Relaxed structures from a DFT study of the asymmetric 48.6° grain boundary (2 -5 0)/(-14 -1 8) (Σ87) in CsCl-type RuAl

They can include metastable forms and reference structures, such as a clean host or a free molecule. Learned potentials proposed many of the starting structures, and made any amorphous part.

A form of the boundary (166 Al and 166 Ru atoms), relaxed in r2SCAN:
332
Lattice="8.9491 0 0.0035 0 16.0641 -0.0023 -3.8635 -5.1295 31.3267" pbc="T T T"
Ru 0 0 0
Ru 5.972 0 0.006
Al 1.477 4.713 0.284
Al 4.487 4.713 0.285
Al 7.475 4.718 0.295
Ru -0.003 9.413 0.562
Ru 2.979 9.418 0.554
Ru 5.964 9.421 0.579
Al 1.475 14.117 0.816
Al 4.479 14.125 0.822
Al 7.458 14.125 0.831
Ru 0.004 2.772 1.127
Ru 2.98 2.764 1.113
Ru 5.978 2.764 1.111
Al 1.484 7.465 1.36
Al 4.481 7.472 1.379
Al 7.457 7.478 1.392
Ru 2.971 12.182 1.639
Ru -0.013 12.183 1.658
Ru 5.967 12.175 1.652
Al 7.477 0.831 1.949
Al 1.477 0.839 1.953
Al 4.477 0.836 1.951
Ru 0.003 5.545 2.25
Ru 2.98 5.531 2.194
Ru 5.976 5.539 2.229
Al 7.469 10.24 2.517
Al 1.464 10.26 2.49
Al 4.469 10.257 2.5
Ru 2.975 14.957 2.738
Ru 0.005 14.951 2.758
Ru 5.959 14.958 2.762
Al 4.482 3.586 3.015
Al 1.489 3.606 3.056
Al 7.474 3.615 3.063
Ru 0.03 8.291 3.343
Ru 2.953 8.31 3.283
Ru 5.957 8.292 3.363
Al 1.474 13.035 3.575
Al 4.457 13.01 3.553
Al 7.446 13.015 3.592
Ru -0.001 1.691 3.948
Ru 2.958 1.662 3.884
Ru 6.01 1.681 3.882
Al 4.414 6.374 4.11
Al 1.566 6.361 4.155
Al 7.466 6.423 4.17
Ru 2.927 11.13 4.4
Ru 0.003 11.11 4.484
Ru 5.974 11.081 4.473
Al 7.521 -0.308 4.637
Al 1.501 -0.285 4.685
Al 4.402 -0.248 4.683
Ru 3.034 4.418 4.958
Ru 5.981 4.499 5.008
Ru -0.035 4.518 5.071
Al 4.333 9.202 5.119
Al 7.534 9.141 5.199
Al 1.512 9.198 5.249
Ru -0.007 13.808 5.546
Ru 5.895 13.842 5.515
Ru 2.97 13.87 5.519
Al 4.525 2.471 5.669
Al 1.459 2.554 5.816
Al 7.524 2.578 5.93
Ru 0.154 7.265 6.148
Ru 5.779 7.282 6.141
Ru 3.062 7.272 6.285
Al 4.424 11.936 6.266
Al 7.461 11.924 6.446
Ru 6.073 0.531 6.486
Al 1.495 11.944 6.489
Ru 0.059 0.526 6.763
Ru 2.836 0.651 6.809
Al 1.646 5.172 6.783
Ru 7.349 5.496 6.919
Al 4.472 5.234 6.992
Ru 5.891 9.859 6.963
Ru 2.98 10.02 7.138
Al 7.395 14.623 7.213
Ru -0.107 9.987 7.344
Al 4.409 -1.167 7.388
Al 1.462 14.513 7.399
Ru 3.166 3.164 7.624
Ru 7.404 8.042 7.871
Al 4.967 1.6 8.28
Ru 3.337 12.926 8.312
Al 6.822 3.765 8.404
Al 1.842 8.304 8.392
Ru 7.463 1.404 8.613
Ru 0.455 3.736 8.582
Al 0.14 6.208 8.596
Ru -0.356 12.752 8.73
Ru 4.673 8.146 8.772
Ru 2.657 5.941 8.916
Al 4.385 10.704 8.895
Al 5.99 12.852 8.891
Al 1.093 1.388 9.132
Ru 6.817 10.371 9.272
Al -0.565 -0.858 9.383
Ru 1.848 -1.065 9.753
Al 5.025 5.694 9.757
Al 2.899 3.576 9.863
Ru 3.407 0.974 9.978
Al 0.213 10.206 9.979
Ru 5.39 3.155 10.19
Ru 7.473 5.41 10.244
Al 6.954 7.894 10.165
Al 2.06 12.398 10.302
Al 4.198 -1.572 10.404
Ru 2.631 9.851 10.45
Ru 0.541 7.683 10.46
Al 6.04 0.698 10.651
Al -0.986 2.949 10.743
Ru 6.652 -1.783 10.949
Al 1.025 5.156 10.938
Ru 4.643 12.071 10.869
Al 3.049 7.415 11.031
Ru -0.387 0.53 11.286
Al 5.09 9.579 11.295
Ru 1.452 2.661 11.485
Al 7.093 11.83 11.47
Ru 3.522 4.951 11.699
Al 0.169 14.074 11.697
Ru 5.47 7.09 11.821
Al 2.052 0.197 12.026
Ru -1.373 9.373 11.979
Ru 0.583 11.562 12.082
Al 3.97 2.384 12.155
Al 6.021 4.606 12.268
Ru 2.599 13.762 12.336
Al -0.953 6.819 12.44
Ru 4.549 -0.105 12.507
Al 1.113 9.086 12.559
Ru 6.505 2.132 12.724
Al 3.065 11.251 12.737
Ru -0.456 4.346 12.876
Ru 1.541 6.584 13.031
Al 5.094 13.497 12.979
Al 7.025 -0.363 13.162
Ru 3.554 8.79 13.193
Al 0.031 1.865 13.438
Ru 5.561 11.005 13.422
Al 2.015 4.076 13.574
Ru -1.379 13.223 13.598
Al 4.016 6.31 13.778
Ru 0.546 -0.64 13.874
Al 6.043 8.521 13.896
Ru 2.532 1.592 14.076
Al -0.907 10.749 14.09
Ru 4.526 3.797 14.223
Al 1.076 12.941 14.271
Ru 6.516 6.017 14.376
Al 3.053 -0.909 14.481
Ru -0.419 8.243 14.532
Al 5.019 1.289 14.661
Ru 1.572 10.461 14.703
Al 7.014 3.523 14.843
Ru 3.556 12.659 14.9
Al 0.063 5.738 14.988
Ru 5.527 -1.189 15.108
Al 2.065 7.958 15.145
Ru -1.451 1.021 15.316
Al 4.058 10.167 15.328
Ru 0.547 3.242 15.504
Al 6.06 12.408 15.54
Ru 2.549 5.465 15.664
Al -0.962 -1.478 15.787
Ru 4.551 7.688 15.824
Al 1.04 0.763 16
Ru 6.549 9.909 16.012
Al 3.033 2.972 16.183
Ru -0.429 12.119 16.219
Al 5.035 5.192 16.339
Ru 1.542 -1.729 16.428
Al -1.916 7.407 16.484
Ru 3.526 0.469 16.625
Al 0.079 9.641 16.667
Ru 5.517 2.688 16.795
Al 2.045 11.839 16.847
Ru -1.418 4.913 16.951
Al 4.022 -2.011 17.057
Ru 0.572 7.133 17.104
Al 6.005 0.181 17.238
Ru 2.566 9.338 17.251
Al -0.945 2.409 17.431
Al 1.082 4.62 17.549
Ru 4.552 11.57 17.454
Ru 6.476 -2.293 17.729
Al 3.083 6.854 17.753
Ru -0.463 -0.075 17.905
Al 5.067 9.065 17.89
Ru 1.544 2.14 18.134
Al -1.927 11.293 18.165
Al 0.004 -2.567 18.349
Ru 3.557 4.346 18.297
Ru 5.554 6.584 18.451
Al 2.033 -0.321 18.59
Ru -1.407 8.798 18.603
Al 3.985 1.844 18.769
Ru 0.548 11.035 18.82
Al 6.05 4.111 18.887
Ru 2.498 -2.832 18.991
Al -0.923 6.324 19.059
Ru 4.515 -0.631 19.246
Al 1.128 8.546 19.172
Ru 6.471 1.557 19.349
Al 3.045 10.733 19.301
Ru -0.372 3.84 19.506
Al 4.929 -3.144 19.63
Ru 1.576 5.979 19.628
Ru 3.646 8.269 19.842
Al -1.996 -0.9 19.857
Al 0.008 1.352 20.033
Ru 5.485 10.4 20.042
Al 2.049 3.515 20.296
Al 4.073 5.774 20.39
Ru -1.555 12.713 20.378
Ru 0.454 -1.141 20.459
Al 6.084 7.981 20.584
Al -0.942 10.232 20.676
Ru 2.466 1.079 20.878
Ru 4.556 3.247 20.868
Al 0.9 12.502 20.923
Al 3.038 -1.468 21.025
Ru -2.375 5.52 21.084
Ru -0.293 7.775 21.138
Al -1.856 3.036 21.163
Al 4.884 0.724 21.349
Ru 1.69 9.956 21.349
Al 2.199 7.354 21.464
Al 0.073 5.236 21.571
Ru 3.249 11.995 21.575
Al 5.663 11.788 21.944
Ru -1.719 0.559 22.056
Al 4.005 9.542 22.196
Al -0.892 -1.922 22.437
Al 0.713 0.226 22.433
Ru 2.441 4.99 22.411
Ru 5.454 -1.822 22.597
Ru 0.425 2.784 22.555
Al 4.958 4.722 22.731
Ru 4.643 7.194 22.746
Ru -2.365 9.527 22.715
Al 3.255 2.626 22.935
Al -1.724 7.165 22.924
Ru 1.761 -1.996 23.015
Al 0.131 9.33 23.048
Ru -2.306 2.888 23.457
Ru 1.932 7.766 23.703
Al 3.636 -3.583 23.928
Al 0.689 12.097 23.939
Ru 5.205 0.943 23.984
Al -2.297 -3.693 24.115
Ru 2.118 0.91 24.189
Al 0.626 5.696 24.336
Ru -0.793 1.071 24.365
Ru -2.251 5.434 24.408
Al 3.452 5.758 24.545
Ru 2.262 10.28 24.518
Ru 5.039 10.404 24.565
Al 3.603 -1.014 24.839
Ru -0.976 10.399 24.841
Al -2.364 -0.993 24.881
Ru 2.036 3.658 25.043
Al 0.674 -1.006 25.062
Ru -0.681 3.648 25.186
Ru 4.943 3.665 25.18
Al -2.426 8.352 25.398
Al 3.638 8.377 25.512
Al 0.573 8.459 25.659
Ru -0.797 -2.912 25.813
Ru 2.128 -2.94 25.809
Ru 5.104 -2.878 25.782
Al 3.586 1.732 26.079
Al -2.436 1.789 26.128
Al 0.765 1.728 26.209
Ru -0.883 6.431 26.319
Ru 5.133 6.412 26.256
Ru 2.064 6.512 26.369
Al 0.696 11.178 26.644
Al 3.596 11.215 26.642
Al -2.423 11.238 26.69
Ru 5.095 -0.18 26.843
Ru -0.876 -0.151 26.854
Ru 2.171 -0.2 26.928
Al -2.368 4.507 27.158
Al 0.684 4.557 27.218
Al 3.532 4.569 27.173
Ru -0.913 9.249 27.445
Ru 5.098 9.239 27.38
Ru 2.14 9.268 27.443
Al -2.348 -2.085 27.736
Al 0.641 -2.08 27.775
Al 3.624 -2.105 27.752
Ru -0.859 2.638 27.965
Ru 2.144 2.62 28.045
Ru 5.068 2.639 27.984
Al -2.376 7.315 28.265
Al 0.616 7.344 28.313
Al 3.608 7.324 28.271
Ru -0.861 -4.028 28.566
Ru 2.123 -4.027 28.589
Ru 5.092 -4.021 28.569
Al -2.371 0.69 28.81
Al 0.628 0.673 28.827
Al 3.633 0.67 28.837
Ru -0.878 5.391 29.099
Ru 2.118 5.399 29.133
Ru 5.095 5.385 29.078
Al -2.379 10.099 29.378
Al 0.62 10.094 29.376
Al 3.621 10.091 29.374
Ru 2.127 -1.252 29.688
Ru 5.111 -1.253 29.67
Ru -0.87 -1.244 29.676
Al -2.359 3.452 29.935
Al 0.617 3.458 29.948
Al 3.614 3.465 29.968
Ru -0.88 8.166 30.217
Ru 2.117 8.166 30.215
Ru 5.094 8.159 30.201
Al -2.36 -3.195 30.497
Al 0.619 -3.195 30.506
Al 3.623 -3.187 30.512
Ru -0.866 1.509 30.749
Ru 2.119 1.512 30.774
Ru 5.1 1.517 30.765
Al -2.377 6.213 31.032
Al 0.611 6.217 31.043
Al 3.621 6.217 31.043
Ru -0.874 10.93 31.321

A form of the boundary (175 Al and 175 Ru atoms), relaxed in r2SCAN:
350
Lattice="8.9491 0 0.005 0 16.0641 0.0121 1.6511 -4.4791 32.9656" pbc="T T T"
Ru 1.485 12.744 0.243
Ru 4.479 12.742 0.248
Ru 7.459 12.744 0.243
Al 2.977 1.39 0.583
Al 5.974 1.4 0.575
Al 8.951 1.389 0.576
Ru 1.493 6.074 0.822
Ru 4.468 6.065 0.809
Ru 7.452 6.072 0.824
Al 2.973 10.825 1.118
Al 5.971 10.822 1.123
Al 8.951 10.809 1.107
Ru 1.477 15.513 1.385
Ru 4.498 15.515 1.371
Ru 7.453 15.53 1.397
Al 2.981 4.15 1.707
Al 5.966 4.145 1.698
Al 8.95 4.144 1.695
Ru 1.504 8.854 1.91
Ru 4.469 8.867 1.922
Ru 7.436 8.858 1.921
Al 2.968 13.571 2.177
Al 5.994 13.562 2.179
Al 8.93 13.572 2.191
Ru 1.49 2.21 2.535
Ru 4.487 2.223 2.548
Ru 7.461 2.218 2.561
Al 3.003 6.89 2.725
Al 5.931 6.882 2.707
Al 8.937 6.896 2.717
Ru 4.461 11.646 3.041
Ru 7.467 11.641 3.037
Ru 1.484 11.646 3.055
Al 3.019 0.269 3.281
Al 5.972 0.327 3.396
Al 8.927 0.319 3.396
Ru 1.465 4.99 3.638
Ru 7.466 4.968 3.647
Ru 4.481 4.984 3.66
Al 8.957 9.704 3.781
Al 2.99 9.716 3.862
Al 5.925 9.737 3.869
Ru 1.452 14.415 4.126
Ru 4.502 14.397 4.069
Ru 7.464 14.444 4.178
Al 8.981 3.027 4.508
Al 2.964 3.1 4.45
Al 6.006 3.061 4.525
Ru 1.497 7.74 4.585
Ru 7.381 7.735 4.584
Ru 4.474 7.748 4.669
Al 6.013 12.476 4.901
Al 2.932 12.481 4.962
Al 8.969 12.514 4.985
Ru 1.648 1.103 5.269
Ru 4.462 1.205 5.403
Ru 7.399 1.157 5.504
Al 8.888 5.828 5.588
Al 2.846 5.896 5.58
Al 6.035 5.855 5.575
Ru 7.529 10.507 5.774
Al 2.997 15.102 5.844
Ru 1.449 10.508 5.855
Ru 4.427 10.564 5.86
Al 5.889 -0.777 6.03
Al 8.983 -0.734 6.078
Al 8.908 8.465 6.204
Ru 4.435 4.033 6.31
Ru 7.531 3.822 6.516
Al 2.96 8.543 6.478
Al 5.96 8.618 6.545
Ru 1.47 3.994 6.554
Ru 4.539 13.315 6.791
Ru 7.515 13.487 6.979
Al 9.217 1.784 7.075
Al 3.019 2.295 7.31
Ru 4.412 6.687 7.429
Al 6.105 11.48 7.389
Ru 1.452 13.659 7.373
Ru 1.242 6.84 7.596
Al 2.699 11.527 7.643
Al 8.936 11.543 7.644
Ru 5.552 2.139 7.772
Ru 7.322 6.933 7.818
Ru 3.402 0.034 7.951
Al 5.938 4.766 8.08
Ru 8.785 9.157 8.387
Al 5.736 -0.225 8.74
Ru 8.246 -0.255 8.752
Ru 2.31 9.207 8.789
Al 0.774 4.527 8.893
Al 3.674 13.786 8.877
Al 7.716 2.381 8.951
Ru 4.496 11.26 9.104
Ru 3.497 4.175 9.179
Ru 6.255 13.426 9.179
Ru 1.374 2.023 9.273
Al 2.952 6.688 9.379
Al 4.823 8.79 9.396
Al 8.746 13.423 9.598
Al 1.72 -0.567 9.749
Al 6.924 10.962 9.814
Al 3.869 1.664 9.942
Ru 5.478 6.386 9.892
Ru 7.277 8.451 10.089
Ru 9.419 10.858 10.231
Al 5.786 3.807 10.443
Ru 2.145 12.851 10.423
Al 7.874 6.024 10.47
Ru 4.262 -0.833 10.677
Ru 6.301 1.341 10.668
Al 0.913 8.263 10.726
Ru 8.329 3.609 10.948
Ru 1.368 5.775 11.022
Al 2.933 10.451 10.981
Al 6.814 -1.11 11.171
Al 8.801 1.07 11.227
Al 4.76 12.697 11.185
Al 1.877 3.314 11.446
Ru 3.367 7.999 11.388
Ru 5.369 10.167 11.596
Al 3.844 5.483 11.743
Ru 7.328 12.491 11.686
Ru 9.291 -1.386 11.766
Ru 2.318 0.811 11.92
Al 5.794 7.704 12.109
Ru 4.277 3.004 12.164
Al 7.846 9.989 12.226
Ru 6.332 5.237 12.434
Al 0.804 12.189 12.478
Al 2.777 14.348 12.525
Ru 8.307 7.473 12.576
Al 4.828 0.562 12.707
Ru 1.345 9.681 12.825
Al 6.781 2.733 12.852
Ru 3.309 11.886 13.044
Al 8.817 5.005 13.071
Ru 5.316 14.126 13.17
Ru 7.33 0.268 13.275
Al 1.826 7.171 13.257
Ru 9.29 2.474 13.444
Al 3.83 9.392 13.513
Ru 2.332 4.684 13.66
Al 5.813 11.628 13.65
Al 7.806 13.853 13.799
Al 0.844 -0.006 13.922
Ru 4.302 6.881 13.945
Al 2.809 2.188 14.109
Ru 6.325 9.133 14.15
Al 4.809 4.402 14.325
Ru 8.274 11.342 14.335
Ru 1.322 13.581 14.48
Ru 3.313 -0.288 14.601
Al 6.82 6.64 14.561
Ru 5.307 1.939 14.788
Al 8.796 8.843 14.752
Ru 7.299 4.139 14.987
Al 1.815 11.062 14.961
Al 3.817 13.289 15.112
Ru 9.294 6.367 15.203
Al 5.815 -0.551 15.252
Al 7.802 1.652 15.419
Ru 2.318 8.567 15.409
Al 0.834 3.865 15.601
Ru 4.314 10.794 15.602
Al 2.81 6.068 15.846
Ru 6.303 13.012 15.76
Ru 8.294 -0.837 15.906
Al 4.811 8.297 16.05
Ru 1.334 1.382 16.061
Ru 3.313 3.586 16.258
Al 6.793 10.517 16.265
Al 8.787 12.723 16.41
Ru 5.309 5.805 16.484
Al 1.831 -1.113 16.558
Al 3.826 1.092 16.703
Ru 7.305 8.024 16.71
Al 5.808 3.313 16.918
Ru 9.285 10.227 16.907
Al 7.809 5.542 17.122
Ru 2.324 12.447 17.062
Ru 4.316 -1.403 17.208
Ru 6.305 0.816 17.366
Al 9.785 7.745 17.367
Al 2.817 9.958 17.549
Ru 8.301 3.043 17.559
Al 4.804 12.161 17.716
Ru 1.325 5.243 17.765
Al 6.802 -1.679 17.856
Al 8.804 0.547 18.007
Ru 3.319 7.471 17.981
Al 1.822 2.767 18.216
Ru 5.311 9.671 18.18
Al 3.798 4.97 18.407
Ru 7.305 11.897 18.367
Ru 9.296 -1.971 18.488
Ru 2.345 0.267 18.633
Al 5.81 7.208 18.643
Ru 4.294 2.477 18.818
Al 7.81 9.422 18.859
Ru 6.317 4.728 19.023
Al 9.775 11.615 19.046
Al 2.813 -2.243 19.169
Al 4.806 -0.018 19.318
Ru 8.286 6.925 19.308
Al 6.789 2.217 19.455
Ru 1.328 9.136 19.524
Al 8.793 4.438 19.711
Ru 3.289 11.341 19.693
Ru 5.303 -2.516 19.798
Ru 7.309 -0.276 19.924
Al 1.801 6.605 19.897
Ru 9.273 1.929 20.143
Al 3.837 8.876 20.116
Al 5.791 11.048 20.261
Al 7.841 -2.738 20.443
Ru 2.312 4.137 20.392
Al 9.815 -0.579 20.49
Ru 4.287 6.373 20.534
Al 2.772 1.621 20.742
Ru 6.342 8.606 20.804
Al 4.824 3.906 20.86
Ru 8.301 10.799 21.048
Al 6.774 6.126 21.225
Ru 1.328 12.996 21.202
Ru 3.291 -0.881 21.282
Ru 5.249 1.443 21.372
Al 8.742 8.295 21.522
Ru 7.252 3.611 21.58
Al 1.817 10.54 21.741
Al 5.859 -1.087 21.783
Al 3.804 12.72 21.797
Ru 9.251 5.835 21.946
Al 7.685 1.159 21.987
Ru 2.29 8 22.02
Al 9.705 3.347 22.242
Ru 4.318 10.269 22.3
Ru 6.356 12.443 22.291
Ru 8.474 -1.241 22.545
Al 2.745 5.586 22.498
Al 4.833 7.803 22.525
Ru 1.2 0.751 22.737
Ru 3.341 3.159 22.879
Al 6.75 9.945 23.026
Ru 5.141 5.224 23.076
Al 3.694 0.648 23.154
Al 8.899 12.177 23.219
Al 1.872 -1.813 23.37
Al 5.796 2.82 23.573
Al 7.666 4.921 23.589
Ru 9.244 9.587 23.695
Ru 4.363 -1.816 23.789
Ru 7.122 7.435 23.789
Ru 6.123 0.35 23.864
Al 2.902 9.229 24.017
Al 6.945 -2.176 24.091
Al 9.845 7.083 24.075
Ru 8.309 2.402 24.179
Al 4.883 11.835 24.228
Ru 2.372 11.864 24.216
Ru 1.834 2.452 24.581
Al 4.681 6.844 24.888
Ru 7.217 11.576 25.017
Ru 3.296 4.677 25.15
Ru 5.066 9.471 25.197
Al 1.682 0.067 25.324
Al 7.919 0.082 25.325
Ru 9.377 4.77 25.372
Ru 6.207 4.922 25.539
Ru 9.166 -2.049 25.596
Al 4.514 0.13 25.579
Al 7.6 9.314 25.658
Al 1.401 9.826 25.893
Ru 3.104 -1.877 25.989
Ru 6.08 -1.705 26.177
Al 4.659 2.992 26.423
Ru 9.149 7.616 26.414
Al 7.658 3.067 26.49
Ru 3.088 7.788 26.452
Ru 6.184 7.576 26.658
Al 1.711 3.144 26.764
Al 1.636 12.344 26.89
Al 4.729 12.387 26.938
Al 7.622 -3.492 27.124
Ru 6.192 1.045 27.108
Ru 9.17 1.102 27.113
Ru 3.09 1.103 27.194
Al 7.773 5.714 27.388
Al 1.731 5.782 27.38
Al 4.584 5.755 27.393
Ru 3.219 10.453 27.464
Ru 6.157 10.404 27.565
Ru 8.97 10.507 27.699
Al 1.65 -0.904 27.983
Al 7.687 -0.871 28.006
Al 4.606 -0.866 28.067
Ru 6.145 3.862 28.299
Ru 3.238 3.875 28.384
Ru 9.121 3.869 28.383
Al 4.613 8.549 28.443
Al 7.654 8.509 28.518
Al 1.638 8.583 28.46
Ru 3.155 -2.834 28.79
Ru 9.167 -2.806 28.842
Ru 6.116 -2.787 28.899
Al 4.694 1.873 29.099
Al 7.629 1.894 29.106
Al 1.662 1.906 29.187
Ru 3.153 6.642 29.321
Ru 6.138 6.626 29.308
Ru 9.153 6.62 29.33
Al 1.692 11.291 29.572
Al 4.646 11.283 29.572
Al 7.599 11.341 29.687
Ru 3.152 -0.032 29.931
Ru 6.157 -0.036 29.927
Ru 9.135 -0.037 29.913
Al 7.616 4.719 30.243
Al 1.681 4.714 30.251
Al 4.688 4.728 30.261
Ru 3.157 9.392 30.407
Ru 6.132 9.387 30.42
Ru 9.129 9.4 30.433
Al 1.688 -1.962 30.778
Al 4.625 -1.952 30.789
Al 7.65 -1.961 30.791
Ru 6.15 2.743 31.046
Ru 3.182 2.752 31.047
Ru 9.115 2.756 31.058
Al 1.669 7.466 31.273
Al 4.653 7.464 31.271
Al 7.638 7.46 31.261
Ru 3.166 -3.92 31.571
Ru 6.121 -3.905 31.597
Ru 9.142 -3.903 31.583
Al 4.648 0.788 31.845
Al 1.667 0.801 31.861
Al 7.646 0.785 31.85
Ru 3.167 5.538 32.144
Ru 9.126 5.536 32.146
Ru 6.151 5.545 32.159
Al 1.667 10.221 32.392
Al 4.644 10.209 32.394
Al 7.642 10.22 32.385
Ru 3.16 -1.134 32.725
Ru 6.14 -1.132 32.72
Ru 9.134 -1.134 32.725
Al 1.651 3.553 32.966
Al 4.658 3.577 32.965
Al 7.612 3.554 32.969
